Relaxed point defects in Mg3Si2Al6C8 (P21/c)

Each is one defect in a periodic cell, named by the atoms that it adds and removes. Nearby atoms may have rearranged, and its site needn't be the most stable one. Unless it was free, the lattice is the bulk crystal's, which may come from another functional.

Mg in place of one C atom (Al48C63Mg25Si16, charge -4, atomic moments summing to 0.5 μB), loosely relaxed in r2SCAN:
152
Lattice="0.0022 6.6266 -5.7066 0.0022 -6.6266 -5.7066 -22.3022 0 -0.0303" pbc="T T T"
Al -11.821 -0.813 -10.587
C -9.675 -0.841 -10.615
Mg -0.032 0.801 -10.166
Mg -8.166 0.833 -9.695
Mg -13.807 0.829 -9.636
Si -16.3 -0.894 -9.459
C -18.224 -0.895 -9.42
Al -20.24 -0.812 -9.339
C -1.525 -0.91 -9.107
Al -4.281 -0.819 -8.983
C -6.574 2.424 -9.023
Al -3.936 2.504 -8.996
C -1.635 2.572 -8.992
C -6.512 -0.752 -8.903
C -12.381 -0.795 -8.708
C -12.386 2.489 -8.705
Al -10.222 -0.708 -8.65
C -15.895 0.73 -8.633
Al -10.217 2.379 -8.648
Al -18.475 -2.535 -8.463
Al -18.135 0.803 -8.542
C -20.744 -2.591 -8.436
C -15.679 -2.405 -8.42
C -20.851 0.889 -8.347
Si -2.139 -2.432 -8.084
C -4.137 0.847 -8.051
Al -2.144 0.785 -8.084
Al -6.044 -2.536 -8.018
C -4.016 -2.46 -8.031
Si -6.024 0.885 -8.018
Al -11.872 -2.462 -7.766
C -9.715 -2.452 -7.788
C -9.406 0.834 -7.794
C -9.706 4.136 -7.8
Al -11.839 4.156 -7.781
Mg -0.007 -4.116 -7.32
Mg -14.166 -1.054 -7.276
Al -12.324 0.86 -7.348
Mg -0.025 2.479 -7.313
Mg -0.031 -0.815 -7.244
Mg -14.111 2.832 -7.226
Mg -8.238 -4.1 -6.907
Mg -8.152 -0.82 -6.924
Mg -8.171 2.479 -6.86
Al -16.425 0.799 -6.73
Mg -13.794 -4.14 -6.65
C -18.224 -2.509 -6.573
Si -16.317 -2.485 -6.6
C -18.401 0.827 -6.603
C -18.224 4.157 -6.564
Si -16.322 4.194 -6.57
Si -20.237 0.829 -6.497
Al -20.228 4.083 -6.465
Al -20.208 -2.514 -6.443
C -1.539 -2.401 -6.258
C -1.529 4.214 -6.256
C -6.623 -5.715 -6.154
C -1.581 0.735 -6.15
C -1.641 -5.891 -6.138
Al -3.888 -5.813 -6.135
Al -4.265 -2.49 -6.122
Al -4.163 0.816 -6.131
C -6.47 0.905 -6.149
Al -4.253 4.136 -6.123
C -6.522 -2.575 -6.049
C -6.527 4.066 -6.041
Al -10.139 0.803 -5.922
Al -10.209 4.077 -5.855
C -12.383 4.204 -5.858
C -12.307 -5.786 -5.791
Al -10.109 -5.789 -5.843
C -12.402 -2.505 -5.844
Al -10.213 -2.373 -5.842
C -15.942 2.525 -5.76
C -15.834 -4.05 -5.681
Al -18.014 -4.166 -5.627
C -15.943 -0.881 -5.638
C -20.814 -0.757 -5.58
Al -18.176 -0.835 -5.616
Al -18.069 2.475 -5.627
Al -18.418 5.809 -5.614
C -20.75 5.877 -5.595
C -20.874 -4.227 -5.481
Mg -14.354 0.893 -5.535
C -20.858 2.389 -5.476
C -15.72 5.67 -5.548
Al -2.119 -4.09 -5.256
Al -2.138 2.487 -5.284
Si -6.025 -4.192 -5.158
C -4.134 -4.161 -5.193
C -4.027 -0.844 -5.17
Si -2.155 -0.847 -5.247
C -4.134 2.482 -5.174
Si -2.135 5.74 -5.227
C -4.019 5.783 -5.181
Al -6.061 5.85 -5.181
Al -6.092 -0.816 -5.126
Al -12.269 -0.587 -5.092
Al -12.191 2.307 -5.067
Si -6.025 2.466 -5.117
C -9.409 -0.822 -4.956
C -9.527 2.48 -4.957
Al -11.832 -4.124 -4.879
C -9.7 -4.107 -4.912
Mg -0.019 0.782 -4.474
Mg -0.011 -2.467 -4.418
Mg -0.029 4.092 -4.399
Mg -8.218 -2.555 -4.054
Mg -13.838 -2.364 -4.064
Mg -13.859 4.085 -4.097
Mg -8.214 4.171 -4.058
Mg -8.192 0.852 -4.018
Si -20.232 -4.197 -3.669
C -18.352 -4.155 -3.731
Al -16.244 -4.099 -3.713
C -18.215 -0.878 -3.694
Si -16.29 -0.891 -3.722
Al -20.198 -0.781 -3.655
Si -20.219 2.406 -3.652
C -18.348 2.444 -3.717
Al -16.235 2.519 -3.727
C -1.532 -0.906 -3.407
Al -4.27 -0.811 -3.261
C -6.595 2.414 -3.288
Al -3.905 2.505 -3.277
C -1.64 2.574 -3.293
Al -10.21 -0.83 -3.162
C -6.516 -0.742 -3.151
Mg -13.845 0.828 -3.196
Al -10.22 2.516 -3.122
C -12.285 -0.804 -2.994
C -12.298 2.488 -2.974
C -15.954 0.734 -2.872
Al -18.476 -2.518 -2.751
Al -18.01 0.803 -2.754
C -20.743 -2.581 -2.737
C -15.664 -2.42 -2.695
C -20.865 0.892 -2.625
Si -2.136 -2.437 -2.382
Al -2.115 0.784 -2.41
Al -6.048 -2.526 -2.305
C -4.015 -2.465 -2.324
Si -6.024 0.886 -2.271
C -4.133 0.855 -2.325
C -9.685 0.837 -2.096
Al -11.754 0.838 -1.983
Mg -22.295 -0.821 -1.597
Mg -8.228 -0.837 -1.267
Mg -13.769 -0.813 -0.96
C -18.336 0.832 -0.854
Al -16.136 0.765 -0.856
Si -20.211 0.875 -0.801

Mg in place of one C atom (Al48C63Mg25Si16, charge +3, atomic moments summing to 0.4 μB), loosely relaxed in r2SCAN:
152
Lattice="0.0022 6.6266 -5.7066 0.0022 -6.6266 -5.7066 -22.3022 0 -0.0303" pbc="T T T"
Al -18.999 0.716 -10.12
Mg -0.11 0.792 -10.052
Mg -13.934 0.776 -9.999
Mg -8.216 0.809 -9.986
C -18.13 -0.782 -9.166
Si -16.165 -0.894 -9.123
Al -10.232 -0.856 -9.066
C -1.534 -0.933 -9.094
C -12.468 -0.85 -9.064
C -18.267 2.348 -9.146
C -6.696 2.387 -9.096
Si -20.316 2.466 -9.063
Al -16.093 2.515 -9.074
C -12.501 2.455 -9.061
Al -10.224 2.465 -9.057
Al -20.351 -0.943 -9.04
C -6.62 -0.77 -8.977
Al -4.336 -0.843 -9.019
Al -3.992 2.475 -9.02
C -1.64 2.537 -8.976
C -20.683 -2.655 -8.186
Al -18.341 -2.459 -8.193
C -15.675 0.725 -8.173
Al -6.117 -2.552 -8.095
Al -11.962 -2.507 -8.107
C -9.77 -2.505 -8.107
C -4.068 -2.483 -8.06
Si -2.186 -2.452 -8.069
C -15.588 -2.397 -8.102
Al -2.185 0.746 -8.096
Al -11.948 0.803 -8.112
C -9.787 0.803 -8.11
C -4.2 0.819 -8.077
C -20.775 0.865 -8.109
Si -6.097 0.857 -8.085
Al -17.772 0.774 -8.013
Mg -13.979 -4.117 -7.151
Mg -0.087 -4.124 -7.21
Mg -13.957 -0.845 -7.202
Mg -8.213 -0.832 -7.166
Mg -13.914 2.434 -7.155
Mg -8.219 -4.167 -7.128
Mg -0.079 -0.815 -7.05
Mg -0.146 2.426 -7.141
Mg -8.218 2.46 -7.132
Si -20.235 -5.756 -6.403
C -18.082 -2.375 -6.287
Si -16.16 -2.363 -6.276
Si -20.137 0.878 -6.255
Al -16.122 -5.845 -6.234
C -12.509 -5.818 -6.203
Al -10.224 -5.821 -6.2
Al -3.996 -5.84 -6.164
C -18.261 -5.721 -6.222
C -6.698 -5.748 -6.24
Al -20.146 -2.553 -6.217
C -12.48 -2.503 -6.207
Al -10.237 -2.501 -6.202
Al -4.335 -2.52 -6.16
C -1.531 -2.433 -6.234
C -12.484 0.807 -6.211
Al -10.229 0.806 -6.2
Al -4.068 0.787 -6.169
C -18.211 0.897 -6.185
C -6.677 0.876 -6.24
Al -20.364 4.085 -6.226
Si -15.925 4.094 -6.229
C -12.464 4.115 -6.21
Al -10.241 4.118 -6.212
Al -4.327 4.106 -6.165
C -1.539 4.184 -6.236
C -1.641 -5.907 -6.131
C -6.621 -2.591 -6.12
C -1.613 0.721 -6.124
Al -16.102 0.764 -6.123
C -6.622 4.036 -6.124
Mg -18.028 5.418 -5.621
Al -17.79 -3.994 -5.38
C -15.693 -4.037 -5.361
C -20.627 -0.755 -5.356
Al -17.948 2.632 -5.405
C -20.661 5.933 -5.353
Al -11.974 -4.163 -5.256
C -9.795 -4.161 -5.256
Al -11.978 -0.843 -5.262
C -9.77 -0.849 -5.254
C -15.539 2.514 -5.313
C -9.784 2.464 -5.254
Al -11.97 5.775 -5.267
C -9.77 5.774 -5.261
C -20.759 -4.272 -5.224
Si -6.096 -4.218 -5.224
C -4.2 -4.183 -5.219
Al -2.181 -4.123 -5.249
C -15.573 -0.917 -5.18
C -4.068 -0.873 -5.211
Si -2.188 -0.89 -5.222
Al -18.369 -0.792 -5.241
Al -6.12 -0.814 -5.236
C -20.814 2.388 -5.243
Si -6.1 2.416 -5.221
C -4.204 2.444 -5.216
Al -11.97 2.458 -5.248
Al -2.201 2.484 -5.246
C -15.575 5.705 -5.245
Si -2.183 5.719 -5.221
Al -6.116 5.82 -5.248
C -4.068 5.75 -5.212
Mg -13.978 -2.474 -4.35
Mg -8.215 -2.527 -4.307
Mg -0.107 -2.513 -4.281
Mg -13.979 0.779 -4.268
Mg -8.223 0.807 -4.271
Mg -0.062 0.787 -4.322
Mg -13.934 4.122 -4.284
Mg -8.212 4.098 -4.317
Mg -0.154 4.01 -4.242
C -18.23 2.506 -3.469
Si -16.195 -0.917 -3.356
Al -10.245 -0.852 -3.352
C -1.542 -0.922 -3.388
Al -20.197 -0.806 -3.374
C -12.476 -0.842 -3.352
Si -20.149 2.414 -3.443
C -6.695 2.389 -3.386
Al -16.156 2.526 -3.375
C -18.119 -0.921 -3.285
C -6.623 -0.772 -3.265
Al -4.329 -0.841 -3.308
C -12.494 2.467 -3.345
Al -10.227 2.465 -3.348
Al -4.013 2.481 -3.307
C -1.649 2.545 -3.267
C -20.744 -2.571 -2.509
C -15.711 0.733 -2.491
Al -17.952 0.837 -2.45
Al -18.453 -2.621 -2.387
Al -6.114 -2.557 -2.392
C -15.562 -2.451 -2.367
Al -11.981 -2.51 -2.413
C -9.771 -2.508 -2.407
C -4.067 -2.489 -2.359
Si -2.183 -2.463 -2.37
Al -11.967 0.818 -2.396
C -9.795 0.805 -2.399
C -4.205 0.822 -2.364
Al -2.19 0.767 -2.4
C -20.801 0.891 -2.448
Si -6.099 0.855 -2.367
Mg -13.947 -0.832 -1.489
Mg -8.216 -0.835 -1.459
Mg -0.133 -0.806 -1.44

Mg in place of one C atom (Al48C63Mg25Si16, charge +1, atomic moments summing to 0.4 μB), loosely relaxed in r2SCAN:
152
Lattice="0.0022 6.6266 -5.7066 0.0022 -6.6266 -5.7066 -22.3022 0 -0.0303" pbc="T T T"
Al -18.998 0.742 -10.09
Mg -0.059 0.772 -10.054
Mg -13.953 0.749 -10.014
Mg -8.222 0.805 -9.988
Si -16.179 -0.876 -9.134
C -12.469 -0.853 -9.073
Al -10.236 -0.861 -9.071
C -1.544 -0.937 -9.091
C -18.143 -0.746 -9.114
C -18.267 2.385 -9.145
C -6.706 2.382 -9.096
Al -16.074 2.527 -9.089
C -12.477 2.454 -9.069
Al -10.238 2.462 -9.069
Al -20.304 -0.955 -9.034
C -6.617 -0.773 -8.978
Al -4.328 -0.844 -9.016
Si -20.298 2.524 -9.048
Al -3.955 2.47 -9.019
C -1.674 2.535 -8.979
C -20.725 -2.655 -8.182
Al -18.25 -2.467 -8.194
C -15.675 0.742 -8.171
Al -6.115 -2.558 -8.101
Al -11.987 -2.506 -8.113
C -9.762 -2.506 -8.114
C -4.07 -2.486 -8.059
Si -2.181 -2.451 -8.066
C -15.636 -2.402 -8.116
Al -2.17 0.743 -8.101
Al -11.953 0.8 -8.124
C -9.779 0.8 -8.122
C -4.201 0.818 -8.073
C -20.768 0.885 -8.107
Si -6.094 0.855 -8.081
Al -17.77 0.826 -7.983
Mg -14.03 -4.135 -7.17
Mg -0.066 -4.122 -7.203
Mg -14 -0.818 -7.192
Mg -8.218 -0.829 -7.171
Mg -0.106 2.48 -7.155
Mg -8.227 -4.174 -7.136
Mg -0.05 -0.822 -7.058
Mg -13.934 2.458 -7.148
Mg -8.228 2.454 -7.14
Si -20.241 -5.777 -6.378
C -18.084 -2.358 -6.278
Si -16.168 -2.354 -6.277
Al -16.139 -5.869 -6.225
C -12.499 -5.823 -6.208
Al -10.232 -5.823 -6.206
C -6.705 -5.751 -6.242
Al -3.966 -5.844 -6.164
C -18.267 -5.748 -6.193
Al -20.134 -2.545 -6.229
C -12.484 -2.505 -6.213
Al -10.242 -2.503 -6.214
Al -4.345 -2.527 -6.159
C -1.536 -2.434 -6.232
C -12.446 0.802 -6.225
Al -10.241 0.803 -6.211
Al -4.004 0.782 -6.168
Si -20.148 0.902 -6.246
C -6.694 0.875 -6.243
C -18.215 0.981 -6.153
Si -16.045 4.009 -6.231
Al -20.277 4.094 -6.238
C -12.435 4.116 -6.222
Al -10.25 4.116 -6.22
Al -4.317 4.1 -6.162
C -1.561 4.183 -6.237
C -1.658 -5.914 -6.129
C -6.617 -2.597 -6.122
C -1.643 0.71 -6.124
Al -16.12 0.836 -6.082
C -6.619 4.029 -6.123
Mg -18.035 5.372 -5.57
Al -17.798 -3.99 -5.383
C -15.696 -4.039 -5.379
C -20.626 -0.749 -5.356
Al -18.167 2.78 -5.38
Al -11.987 -4.164 -5.268
C -9.792 -4.161 -5.267
Al -2.171 -4.127 -5.253
C -9.758 -0.854 -5.264
Al -18.376 -0.751 -5.253
Al -11.983 -0.846 -5.273
C -15.35 2.49 -5.296
Al -11.979 2.458 -5.256
C -9.781 2.461 -5.258
Al -11.976 5.77 -5.275
C -9.764 5.772 -5.266
C -20.728 5.942 -5.33
C -20.757 -4.253 -5.224
Si -6.096 -4.226 -5.22
C -4.202 -4.19 -5.218
C -15.562 -0.901 -5.206
C -4.075 -0.88 -5.213
Si -2.189 -0.903 -5.218
Al -6.118 -0.809 -5.242
C -20.87 2.38 -5.224
Si -6.097 2.406 -5.221
C -4.203 2.436 -5.213
Al -2.183 2.487 -5.246
C -15.566 5.705 -5.24
C -4.071 5.747 -5.211
Si -2.178 5.713 -5.218
Al -6.113 5.817 -5.25
Mg -13.989 -2.463 -4.336
Mg -8.221 -2.531 -4.314
Mg -0.093 -2.518 -4.267
Mg -13.989 0.816 -4.298
Mg -8.234 0.811 -4.28
Mg -0.031 0.771 -4.327
Mg -0.102 4.014 -4.253
Mg -13.985 4.108 -4.333
Mg -8.222 4.084 -4.323
Si -16.179 -0.926 -3.373
Al -10.25 -0.852 -3.362
C -1.565 -0.926 -3.389
Al -20.177 -0.848 -3.353
C -12.454 -0.841 -3.365
Si -20.156 2.404 -3.416
C -6.704 2.384 -3.388
C -18.246 2.461 -3.41
Al -16.182 2.501 -3.441
C -18.108 -0.92 -3.319
C -6.62 -0.773 -3.268
Al -4.323 -0.842 -3.308
C -12.465 2.462 -3.346
Al -10.247 2.462 -3.349
Al -3.974 2.477 -3.305
C -1.666 2.545 -3.264
C -20.89 -2.561 -2.514
C -15.707 0.724 -2.487
Al -6.113 -2.562 -2.394
C -15.477 -2.456 -2.406
Al -11.984 -2.506 -2.422
C -9.763 -2.51 -2.417
C -4.076 -2.492 -2.36
Si -2.19 -2.462 -2.369
Al -17.953 0.807 -2.425
Al -11.981 0.808 -2.398
C -9.784 0.801 -2.404
C -4.205 0.821 -2.362
Al -2.174 0.758 -2.399
C -20.808 0.87 -2.429
Si -6.096 0.854 -2.368
Al -18.269 -2.596 -2.284
Mg -14.004 -0.87 -1.48
Mg -8.222 -0.833 -1.468
Mg -0.083 -0.851 -1.443

Mg in place of one C atom (Al48C63Mg25Si16, charge -1, atomic moments summing to 0.4 μB), loosely relaxed in r2SCAN:
152
Lattice="0.0022 6.6266 -5.7066 0.0022 -6.6266 -5.7066 -22.3022 0 -0.0303" pbc="T T T"
Mg -22.25 0.692 -10.434
Mg -14.007 0.82 -9.997
Mg -8.244 0.812 -9.957
Al -20.177 -0.995 -9.191
C -1.754 -1.001 -9.095
C -18.096 -0.766 -9.108
C -12.463 -0.828 -9.062
Al -10.273 -0.833 -9.056
Si -16.191 -0.737 -9.093
C -6.74 2.379 -9.074
C -18.137 2.545 -9.146
C -12.484 2.489 -9.061
Al -10.263 2.488 -9.051
C -6.772 -0.759 -8.952
Al -3.926 -0.838 -8.99
Al -3.89 2.446 -8.97
Al -16.159 2.488 -9.046
C -1.691 2.601 -8.957
C -20.786 -2.595 -8.172
Al -17.972 -2.431 -8.156
C -15.485 0.775 -8.196
Al -18.543 0.899 -8.161
Al -12.011 -2.484 -8.111
C -9.786 -2.486 -8.103
Al -6.115 -2.466 -8.086
C -15.658 -2.362 -8.091
Al -11.997 0.835 -8.102
C -9.829 0.829 -8.096
Si -6.089 0.815 -8.078
C -4.21 0.802 -8.051
Al -1.887 0.781 -8.061
Mg -21.262 0.947 -8.139
C -4.1 -2.509 -8.03
Si -2.206 -2.537 -8.032
Mg -22.263 -4.128 -7.214
Mg -14.031 -0.787 -7.192
Mg -8.255 -0.785 -7.159
Mg -14.049 2.478 -7.159
Mg -14.029 -4.122 -7.138
Mg -8.217 -4.136 -7.106
Mg -8.24 2.449 -7.135
Mg -22.265 -1.089 -6.986
Mg -0.063 2.794 -6.863
Si -20.075 -5.719 -6.301
C -18.179 -5.739 -6.264
Al -20.086 -2.513 -6.297
Al -16.216 0.797 -6.301
Al -16.137 -5.829 -6.241
C -12.495 -5.793 -6.204
Al -10.255 -5.797 -6.203
C -6.707 -5.75 -6.205
C -12.483 -2.484 -6.208
Al -10.268 -2.481 -6.204
C -18.06 -2.418 -6.246
Si -16.154 -2.378 -6.211
C -1.569 -2.444 -6.204
C -12.483 0.833 -6.193
Al -10.277 0.832 -6.186
Al -3.883 0.779 -6.17
C -18.231 0.882 -6.232
C -6.751 0.876 -6.229
Al -20.095 4.096 -6.242
C -12.48 4.142 -6.205
Al -10.264 4.139 -6.2
C -18.063 4.181 -6.237
Si -16.167 4.215 -6.232
C -1.581 4.195 -6.209
C -1.65 -5.921 -6.11
Al -4.018 -5.834 -6.135
C -6.631 -2.583 -6.094
Al -4.342 -2.528 -6.126
C -6.632 4.037 -6.099
Al -4.366 4.101 -6.145
C -1.697 0.726 -6.027
Si -20.188 0.947 -6.025
C -20.612 5.873 -5.473
C -20.73 -4.164 -5.37
C -15.633 -4.036 -5.357
C -15.649 2.582 -5.354
Al -17.866 -4.09 -5.33
Al -11.996 -4.139 -5.255
C -9.805 -4.139 -5.252
Al -18.392 -0.785 -5.288
Al -12.015 -0.83 -5.252
Al -17.949 2.521 -5.283
Al -12.001 5.801 -5.265
C -9.792 5.798 -5.256
Al -18.305 5.853 -5.318
Si -6.105 -4.213 -5.18
C -4.206 -4.188 -5.175
Al -2.156 -4.12 -5.222
C -15.537 -0.867 -5.229
C -4.085 -0.875 -5.186
Si -2.182 -0.911 -5.166
C -20.629 -0.796 -5.24
C -9.788 -0.831 -5.248
Al -6.121 -0.787 -5.234
Si -6.118 2.392 -5.23
C -4.224 2.431 -5.206
Al -12.015 2.492 -5.242
C -9.802 2.489 -5.24
Si -2.197 5.699 -5.241
C -15.566 5.76 -5.224
C -4.096 5.75 -5.208
C -20.762 2.507 -5.078
Al -2.211 2.504 -5.147
Al -6.104 5.822 -5.15
Mg -14.035 -2.483 -4.322
Mg -8.231 -2.515 -4.301
Mg -14.057 0.809 -4.336
Mg -8.247 0.819 -4.269
Mg -0.023 0.813 -4.252
Mg -8.227 4.141 -4.285
Mg -14.044 4.188 -4.334
Mg -22.284 -2.543 -4.225
Mg -0.055 4.059 -4.135
Si -20.035 -4.015 -3.586
C -18.062 -0.805 -3.394
Si -16.169 -0.848 -3.405
C -6.662 2.396 -3.359
C -18.203 2.524 -3.376
Al -16.13 2.527 -3.387
C -1.553 -0.92 -3.343
Al -20.12 -0.781 -3.31
C -12.473 -0.829 -3.345
Al -10.268 -0.834 -3.343
Al -4.352 -0.847 -3.287
Si -20.118 2.496 -3.311
C -12.516 2.491 -3.344
Al -10.257 2.488 -3.338
Al -4.186 2.465 -3.288
C -6.64 -0.771 -3.246
C -1.615 2.523 -3.215
C -20.677 -2.546 -2.483
C -15.625 0.768 -2.502
Al -17.963 0.858 -2.46
Al -6.124 -2.577 -2.382
Al -18.183 -2.459 -2.442
Al -12.012 -2.49 -2.401
C -9.778 -2.487 -2.394
C -15.582 -2.39 -2.37
Al -12.013 0.835 -2.404
C -9.798 0.828 -2.4
Al -2.184 0.774 -2.373
C -20.719 0.916 -2.378
C -4.094 -2.492 -2.337
Si -2.199 -2.435 -2.346
Si -6.116 0.839 -2.328
C -4.216 0.809 -2.333
Mg -22.257 -0.829 -1.51
Mg -14.027 -0.831 -1.486
Mg -8.217 -0.836 -1.422

Mg in place of one C atom (Al48C63Mg25Si16, charge -3, atomic moments summing to 0.3 μB), loosely relaxed in r2SCAN:
152
Lattice="0.0022 6.6266 -5.7066 0.0022 -6.6266 -5.7066 -22.3022 0 -0.0303" pbc="T T T"
Al -11.873 -0.8 -10.7
C -9.724 -0.829 -10.709
Mg -0.032 0.806 -10.115
Mg -8.159 0.833 -9.756
Mg -13.873 0.825 -9.74
Si -16.297 -0.899 -9.365
C -18.211 -0.901 -9.338
Al -20.238 -0.818 -9.262
Si -20.216 2.433 -9.297
C -1.511 -0.908 -9.102
Al -4.284 -0.819 -8.994
C -6.588 2.428 -9.048
Al -3.935 2.505 -9.003
C -1.624 2.571 -8.983
C -6.516 -0.754 -8.925
C -12.411 -0.789 -8.813
C -12.423 2.488 -8.813
Al -10.244 -0.702 -8.748
Al -10.243 2.372 -8.739
C -15.886 0.724 -8.539
Al -18.142 0.799 -8.454
C -20.722 -2.597 -8.373
Al -18.451 -2.538 -8.378
C -15.659 -2.419 -8.328
C -20.822 0.889 -8.273
Si -2.135 -2.431 -8.082
C -4.139 0.847 -8.059
Al -2.143 0.782 -8.076
Al -6.047 -2.537 -8.044
C -4.013 -2.459 -8.04
Si -6.032 0.888 -8.039
Al -11.888 -2.449 -7.858
C -9.734 -2.45 -7.884
C -9.411 0.83 -7.884
Al -12.328 0.865 -7.469
Mg -0.007 -4.118 -7.273
Mg -14.142 -1.046 -7.328
Mg -0.031 2.477 -7.267
Mg -14.085 2.835 -7.282
Mg -0.031 -0.811 -7.195
Mg -8.224 -4.095 -6.991
Mg -8.157 -0.817 -6.999
Mg -8.182 2.477 -6.936
Mg -13.844 -4.065 -6.786
Al -16.412 0.789 -6.625
C -18.204 -2.502 -6.485
Si -16.299 -2.481 -6.498
C -18.371 0.828 -6.51
C -18.203 4.153 -6.472
Si -16.303 4.192 -6.47
Si -20.2 -5.749 -6.429
Al -20.201 -2.515 -6.381
Si -20.215 0.836 -6.42
Al -20.224 4.072 -6.398
C -1.525 -2.402 -6.254
C -1.514 4.212 -6.252
C -6.635 -5.715 -6.176
C -6.49 0.907 -6.171
C -1.625 -5.888 -6.129
Al -3.892 -5.813 -6.14
C -6.53 -2.579 -6.074
Al -4.269 -2.491 -6.133
C -1.571 0.738 -6.139
Al -4.162 0.817 -6.139
C -6.54 4.068 -6.065
Al -4.26 4.137 -6.134
Al -10.161 0.8 -6.015
Al -10.232 4.092 -5.952
C -12.444 -5.781 -5.927
Al -10.094 -5.788 -5.943
C -12.414 -2.484 -5.934
Al -10.229 -2.382 -5.934
C -12.405 4.189 -5.946
Mg -14.268 0.9 -5.672
C -15.79 -4.054 -5.581
C -15.897 2.529 -5.649
Al -18.038 -4.148 -5.53
C -15.898 -0.889 -5.52
C -20.781 -0.756 -5.513
Al -18.176 -0.835 -5.515
Al -18.051 2.476 -5.526
Al -18.458 5.795 -5.523
C -20.726 5.873 -5.528
C -20.845 -4.225 -5.409
C -20.831 2.388 -5.4
C -15.664 5.668 -5.448
Al -2.117 -4.087 -5.25
Al -2.139 2.492 -5.276
Si -6.029 -4.193 -5.178
C -4.134 -4.16 -5.201
Si -2.152 -0.851 -5.243
Al -6.103 -0.817 -5.152
C -4.028 -0.845 -5.18
Al -12.24 -0.582 -5.157
C -4.138 2.484 -5.183
Si -2.129 5.738 -5.224
C -4.016 5.782 -5.19
Al -6.065 5.851 -5.202
Al -12.144 2.306 -5.136
Si -6.035 2.465 -5.141
Al -11.88 -4.132 -4.989
C -9.747 -4.118 -5
C -9.429 -0.829 -5.045
C -9.57 2.489 -5.044
Mg -0.008 -2.465 -4.373
Mg -0.021 0.787 -4.425
Mg -0.03 4.081 -4.353
Mg -13.897 -2.373 -4.185
Mg -13.913 4.108 -4.212
Mg -8.232 -2.561 -4.126
Mg -8.198 0.853 -4.1
Mg -8.231 4.17 -4.129
C -18.332 -4.148 -3.635
Al -16.248 -4.103 -3.615
C -18.174 -0.86 -3.59
Si -16.253 -0.89 -3.605
Al -20.183 -0.772 -3.58
Si -20.197 2.398 -3.574
C -18.307 2.428 -3.615
Al -16.208 2.503 -3.615
C -1.52 -0.903 -3.402
Al -4.276 -0.81 -3.272
Mg -13.792 0.822 -3.343
C -6.615 2.413 -3.313
Al -3.912 2.505 -3.284
C -1.628 2.569 -3.284
Al -10.226 -0.828 -3.248
C -6.527 -0.74 -3.175
Al -10.237 2.516 -3.199
C -12.325 -0.806 -3.051
C -12.338 2.49 -3.032
C -20.719 -2.574 -2.672
Al -18.464 -2.51 -2.659
C -15.833 0.724 -2.681
C -15.632 -2.42 -2.599
Al -17.986 0.803 -2.637
C -20.836 0.89 -2.547
Si -2.134 -2.432 -2.378
Al -2.116 0.78 -2.401
Al -6.053 -2.527 -2.331
C -4.015 -2.463 -2.333
Si -6.032 0.887 -2.293
C -4.136 0.854 -2.332
Al -11.861 -2.48 -2.167
C -9.73 -2.491 -2.19
C -9.7 0.837 -2.183
Al -11.756 0.836 -2.065
Mg -22.297 -0.818 -1.549
Mg -8.218 -0.844 -1.351
Mg -13.839 -0.879 -1.099
C -18.314 0.831 -0.744
Al -16.205 0.755 -0.687
